Relaxed crystal structures

CaZrSi2O7 (C2), relaxed in PBEsol:
{"group": "C2", "cell": {"a": 6.831, "b": 8.668, "c": 4.696, "beta": 101.6}, "sites": [["Ca", "2a", 0, 0, 0], ["Zr", "2a", 0, 0.609, 0], ["Si", "4c", 0.2145, 0.2869, 0.4178], ["O", "2b", 0, 0.2351, 0.5], ["O", "4c", 0.1218, 0.7935, 0.2795], ["O", "4c", 0.1924, 0.4488, 0.2348], ["O", "4c", 0.2357, 0.6461, 0.7891]]}
